Relaxed structures from a DFT study of the reaction Co(Me-amd)2* → Co(CH3NC(CH3)NCH2)(Me-amd)* + H* on Co/Si-terminated CoSi(100) precovered with 6.4 Cl per nm²

They can include metastable forms and reference structures, such as a clean host or a free molecule. Learned potentials proposed many of the starting structures, and made any amorphous part.

A slab (Cl10Co64Si64), relaxed in rev-vdW-DF2 with the first 64 atoms held:
138
Lattice="12.4992 0 0 0 12.4992 0 0 0 25" pbc="T T F"
Co 0 2.219 6
Co 6.25 2.219 6
Co 3.125 5.344 6
Co 9.374 5.344 6
Co 0 8.469 6
Co 6.25 8.469 6
Co 3.125 11.594 6
Co 9.374 11.594 6
Si 0.983 0 6.055
Si 7.232 0 6.055
Si 4.107 3.125 6.055
Si 10.357 3.125 6.055
Si 0.983 6.25 6.055
Si 7.232 6.25 6.055
Si 4.107 9.374 6.055
Si 10.357 9.374 6.055
Si 4.687 0.58 6.874
Si 10.937 0.58 6.874
Co 2.468 1.562 6.929
Co 8.718 1.562 6.929
Si 1.562 3.704 6.874
Si 7.812 3.704 6.874
Co 5.593 4.687 6.929
Co 11.842 4.687 6.929
Si 4.687 6.829 6.874
Si 10.937 6.829 6.874
Co 2.468 7.812 6.929
Co 8.718 7.812 6.929
Si 1.562 9.954 6.874
Si 7.812 9.954 6.874
Co 5.593 10.937 6.929
Co 11.842 10.937 6.929
Co 4.687 2.468 8.21
Co 10.937 2.468 8.21
Co 1.562 5.593 8.21
Co 7.812 5.593 8.21
Co 4.687 8.718 8.21
Co 10.937 8.718 8.21
Co 1.562 11.842 8.21
Co 7.812 11.842 8.21
Si 0.58 1.562 8.264
Si 6.829 1.562 8.264
Si 3.704 4.687 8.264
Si 9.954 4.687 8.264
Si 0.58 7.812 8.264
Si 6.829 7.812 8.264
Si 3.704 10.937 8.264
Si 9.954 10.937 8.264
Co 5.344 0 9.139
Co 11.594 0 9.139
Si 3.125 0.983 9.084
Si 9.374 0.983 9.084
Co 2.219 3.125 9.139
Co 8.469 3.125 9.139
Si 0 4.107 9.084
Si 6.25 4.107 9.084
Co 5.344 6.25 9.139
Co 11.594 6.25 9.139
Si 3.125 7.232 9.084
Si 9.374 7.232 9.084
Co 2.219 9.374 9.139
Co 8.469 9.374 9.139
Si 0 10.357 9.084
Si 6.25 10.357 9.084
Co 0.022 2.214 10.412
Co 6.272 2.214 10.411
Co 3.144 5.359 10.409
Co 9.394 5.359 10.409
Co 0.012 8.478 10.425
Co 6.262 8.478 10.425
Co 3.145 11.588 10.419
Co 9.395 11.588 10.419
Si 4.114 3.121 10.468
Si 10.364 3.121 10.468
Si 0.984 6.254 10.484
Si 7.234 6.254 10.484
Si 4.111 9.358 10.517
Si 10.36 9.358 10.517
Si 0.992 12.482 10.473
Si 7.241 12.482 10.473
Si 4.705 0.552 11.317
Si 10.954 0.552 11.317
Co 2.489 1.518 11.317
Co 8.739 1.518 11.317
Si 1.585 3.678 11.299
Si 7.835 3.678 11.299
Co 5.602 4.646 11.323
Co 11.852 4.646 11.324
Si 4.696 6.813 11.344
Si 10.945 6.813 11.344
Co 2.498 7.784 11.35
Co 8.748 7.784 11.35
Si 1.573 9.925 11.331
Si 7.822 9.925 11.331
Co 5.597 10.929 11.339
Co 11.846 10.929 11.339
Co 4.712 2.474 12.548
Co 10.962 2.473 12.548
Co 1.588 5.589 12.55
Co 7.838 5.589 12.55
Co 1.608 11.853 12.57
Co 7.858 11.854 12.57
Si 0.564 1.531 12.748
Si 6.813 1.531 12.748
Co 4.733 8.741 12.662
Co 10.983 8.741 12.662
Si 3.681 4.687 12.768
Si 9.931 4.687 12.769
Si 0.595 7.754 12.787
Si 6.845 7.754 12.788
Si 3.724 10.899 12.85
Si 9.974 10.899 12.85
Co 2.219 3.034 13.415
Co 8.468 3.034 13.415
Co 5.367 6.153 13.424
Co 11.616 6.153 13.424
Co 2.239 9.273 13.45
Co 8.489 9.273 13.45
Si 3.234 0.903 13.533
Si 9.484 0.903 13.533
Si 0.136 4.007 13.534
Si 6.385 4.007 13.534
Co 5.367 12.393 13.54
Co 11.617 12.393 13.54
Si 0.089 10.299 13.559
Si 6.338 10.299 13.56
Si 3.266 7.157 13.743
Si 9.516 7.157 13.743
Cl 2.521 1.821 15.404
Cl 8.771 1.822 15.404
Cl 5.648 4.834 15.421
Cl 11.897 4.833 15.421
Cl 1.144 9.726 15.431
Cl 7.394 9.726 15.431
Cl 5.549 0.191 15.664
Cl 11.798 0.19 15.665
Cl 2.743 6.721 15.744
Cl 8.992 6.721 15.744

A slab (Cl10Co64Si64), relaxed in rev-vdW-DF2 with the first 64 atoms held:
138
Lattice="12.4992 0 0 0 12.4992 0 0 0 25" pbc="T T F"
Co 0 2.219 6
Co 6.25 2.219 6
Co 3.125 5.344 6
Co 9.374 5.344 6
Co 0 8.469 6
Co 6.25 8.469 6
Co 3.125 11.594 6
Co 9.374 11.594 6
Si 0.983 0 6.055
Si 7.232 0 6.055
Si 4.107 3.125 6.055
Si 10.357 3.125 6.055
Si 0.983 6.25 6.055
Si 7.232 6.25 6.055
Si 4.107 9.374 6.055
Si 10.357 9.374 6.055
Si 4.687 0.58 6.874
Si 10.937 0.58 6.874
Co 2.468 1.562 6.929
Co 8.718 1.562 6.929
Si 1.562 3.704 6.874
Si 7.812 3.704 6.874
Co 5.593 4.687 6.929
Co 11.842 4.687 6.929
Si 4.687 6.829 6.874
Si 10.937 6.829 6.874
Co 2.468 7.812 6.929
Co 8.718 7.812 6.929
Si 1.562 9.954 6.874
Si 7.812 9.954 6.874
Co 5.593 10.937 6.929
Co 11.842 10.937 6.929
Co 4.687 2.468 8.21
Co 10.937 2.468 8.21
Co 1.562 5.593 8.21
Co 7.812 5.593 8.21
Co 4.687 8.718 8.21
Co 10.937 8.718 8.21
Co 1.562 11.842 8.21
Co 7.812 11.842 8.21
Si 0.58 1.562 8.264
Si 6.829 1.562 8.264
Si 3.704 4.687 8.264
Si 9.954 4.687 8.264
Si 0.58 7.812 8.264
Si 6.829 7.812 8.264
Si 3.704 10.937 8.264
Si 9.954 10.937 8.264
Co 5.344 0 9.139
Co 11.594 0 9.139
Si 3.125 0.983 9.084
Si 9.374 0.983 9.084
Co 2.219 3.125 9.139
Co 8.469 3.125 9.139
Si 0 4.107 9.084
Si 6.25 4.107 9.084
Co 5.344 6.25 9.139
Co 11.594 6.25 9.139
Si 3.125 7.232 9.084
Si 9.374 7.232 9.084
Co 2.219 9.374 9.139
Co 8.469 9.374 9.139
Si 0 10.357 9.084
Si 6.25 10.357 9.084
Co 0.016 2.215 10.411
Co 6.268 2.208 10.412
Co 9.396 5.349 10.411
Co 3.144 5.359 10.412
Co 0.02 8.474 10.42
Co 6.238 8.471 10.437
Co 3.144 11.582 10.428
Co 9.389 11.59 10.416
Si 4.113 3.119 10.463
Si 10.361 3.118 10.467
Si 7.236 6.243 10.478
Si 0.987 6.254 10.477
Si 10.362 9.371 10.492
Si 0.99 12.491 10.466
Si 7.237 12.475 10.49
Si 4.103 9.351 10.553
Si 4.707 0.555 11.314
Si 10.946 0.556 11.315
Co 2.485 1.524 11.315
Co 8.736 1.519 11.325
Si 1.575 3.673 11.299
Si 7.833 3.678 11.301
Co 5.616 4.64 11.308
Co 11.848 4.65 11.325
Si 4.699 6.811 11.336
Si 10.961 6.811 11.318
Co 8.75 7.78 11.329
Si 1.558 9.935 11.325
Si 7.822 9.935 11.323
Co 11.843 10.941 11.325
Co 2.491 7.79 11.375
Co 5.612 10.901 11.407
Co 4.706 2.49 12.548
Co 1.56 5.579 12.548
Co 10.957 2.475 12.552
Co 7.849 5.606 12.563
Co 10.978 8.753 12.605
Co 1.582 11.874 12.567
Co 7.886 11.881 12.61
Si 0.556 1.54 12.75
Si 6.809 1.547 12.749
Si 3.67 4.657 12.746
Si 6.832 7.748 12.726
Si 9.932 4.655 12.761
Si 0.571 7.749 12.793
Co 4.643 8.663 12.782
Si 3.679 10.946 12.769
Si 9.97 10.903 12.841
Co 2.193 3.039 13.428
Co 8.463 3.04 13.423
Co 5.354 6.119 13.401
Co 11.572 6.164 13.437
Co 8.451 9.294 13.431
Si 3.232 0.926 13.534
Si 0.104 4.014 13.543
Si 6.386 4.012 13.532
Si 9.5 7.155 13.549
Co 2.177 9.298 13.452
Si 0.05 10.317 13.538
Co 5.353 12.431 13.513
Co 11.603 12.407 13.54
Si 9.49 0.924 13.55
Si 6.424 10.363 13.608
Si 3.165 7.014 13.664
Cl 5.167 9.285 15.07
Cl 2.518 1.82 15.415
Cl 8.77 1.839 15.421
Cl 5.651 4.861 15.425
Cl 11.848 4.883 15.436
Cl 8.738 8.034 15.439
Cl 1.092 9.741 15.422
Cl 5.608 0.178 15.65
Cl 11.786 0.195 15.668
Cl 2.739 6.777 15.718

A slab (Cl10Co64Si64), relaxed in rev-vdW-DF2 with the first 64 atoms held:
138
Lattice="12.4992 0 0 0 12.4992 0 0 0 25" pbc="T T F"
Co 0 2.219 6
Co 6.25 2.219 6
Co 3.125 5.344 6
Co 9.374 5.344 6
Co 0 8.469 6
Co 6.25 8.469 6
Co 3.125 11.594 6
Co 9.374 11.594 6
Si 0.983 0 6.055
Si 7.232 0 6.055
Si 4.107 3.125 6.055
Si 10.357 3.125 6.055
Si 0.983 6.25 6.055
Si 7.232 6.25 6.055
Si 4.107 9.374 6.055
Si 10.357 9.374 6.055
Si 4.687 0.58 6.874
Si 10.937 0.58 6.874
Co 2.468 1.562 6.929
Co 8.718 1.562 6.929
Si 1.562 3.704 6.874
Si 7.812 3.704 6.874
Co 5.593 4.687 6.929
Co 11.842 4.687 6.929
Si 4.687 6.829 6.874
Si 10.937 6.829 6.874
Co 2.468 7.812 6.929
Co 8.718 7.812 6.929
Si 1.562 9.954 6.874
Si 7.812 9.954 6.874
Co 5.593 10.937 6.929
Co 11.842 10.937 6.929
Co 4.687 2.468 8.21
Co 10.937 2.468 8.21
Co 1.562 5.593 8.21
Co 7.812 5.593 8.21
Co 4.687 8.718 8.21
Co 10.937 8.718 8.21
Co 1.562 11.842 8.21
Co 7.812 11.842 8.21
Si 0.58 1.562 8.264
Si 6.829 1.562 8.264
Si 3.704 4.687 8.264
Si 9.954 4.687 8.264
Si 0.58 7.812 8.264
Si 6.829 7.812 8.264
Si 3.704 10.937 8.264
Si 9.954 10.937 8.264
Co 5.344 0 9.139
Co 11.594 0 9.139
Si 3.125 0.983 9.084
Si 9.374 0.983 9.084
Co 2.219 3.125 9.139
Co 8.469 3.125 9.139
Si 0 4.107 9.084
Si 6.25 4.107 9.084
Co 5.344 6.25 9.139
Co 11.594 6.25 9.139
Si 3.125 7.232 9.084
Si 9.374 7.232 9.084
Co 2.219 9.374 9.139
Co 8.469 9.374 9.139
Si 0 10.357 9.084
Si 6.25 10.357 9.084
Co 0.02 2.212 10.419
Co 6.27 2.219 10.414
Co 3.146 5.349 10.413
Co 9.394 5.347 10.41
Co 0.012 8.474 10.421
Co 6.269 8.484 10.41
Co 3.137 11.593 10.428
Co 9.393 11.597 10.412
Si 4.111 3.111 10.475
Si 10.368 3.117 10.468
Si 0.985 6.248 10.484
Si 7.238 6.249 10.472
Si 4.109 9.374 10.5
Si 10.361 9.36 10.499
Si 0.985 12.469 10.509
Si 7.24 12.495 10.478
Si 10.943 0.548 11.325
Si 4.706 0.554 11.323
Co 2.489 1.51 11.343
Co 8.721 1.558 11.308
Si 1.585 3.679 11.309
Si 7.832 3.678 11.307
Co 5.599 4.645 11.325
Co 11.864 4.643 11.322
Si 4.717 6.814 11.312
Si 10.937 6.799 11.332
Co 2.501 7.775 11.338
Co 8.725 7.778 11.33
Si 1.568 9.929 11.347
Si 7.822 9.93 11.328
Co 5.602 10.941 11.336
Co 11.866 10.896 11.345
Co 7.827 5.573 12.541
Co 4.729 2.466 12.564
Co 10.961 2.484 12.559
Co 1.6 5.62 12.566
Co 4.757 8.749 12.6
Co 10.944 8.703 12.605
Co 1.604 11.849 12.646
Co 7.864 11.866 12.576
Si 0.567 1.528 12.781
Si 6.84 1.522 12.809
Si 3.685 4.663 12.766
Si 9.93 4.68 12.764
Si 0.553 7.81 12.771
Si 6.851 7.758 12.787
Si 3.718 10.899 12.843
Si 9.977 10.876 12.786
Co 2.224 3.046 13.424
Co 11.612 6.148 13.42
Co 5.349 6.173 13.425
Co 2.242 9.276 13.433
Co 8.487 9.275 13.439
Co 11.61 12.392 13.442
Si 9.456 0.911 13.537
Co 8.482 2.996 13.523
Si 0.139 4.02 13.535
Si 6.354 4.012 13.525
Si 3.276 7.152 13.543
Co 5.365 12.392 13.547
Si 3.234 0.909 13.554
Si 6.346 10.303 13.55
Si 9.501 7.148 13.738
Si 0.133 10.281 13.757
Cl 10.498 0.315 15.414
Cl 2.51 1.818 15.433
Cl 5.594 4.874 15.399
Cl 11.934 4.888 15.426
Cl 2.552 7.971 15.446
Cl 7.384 9.723 15.426
Cl 5.583 0.226 15.664
Cl 8.555 3.134 15.665
Cl 8.996 6.755 15.742
Cl 12.133 9.846 15.766
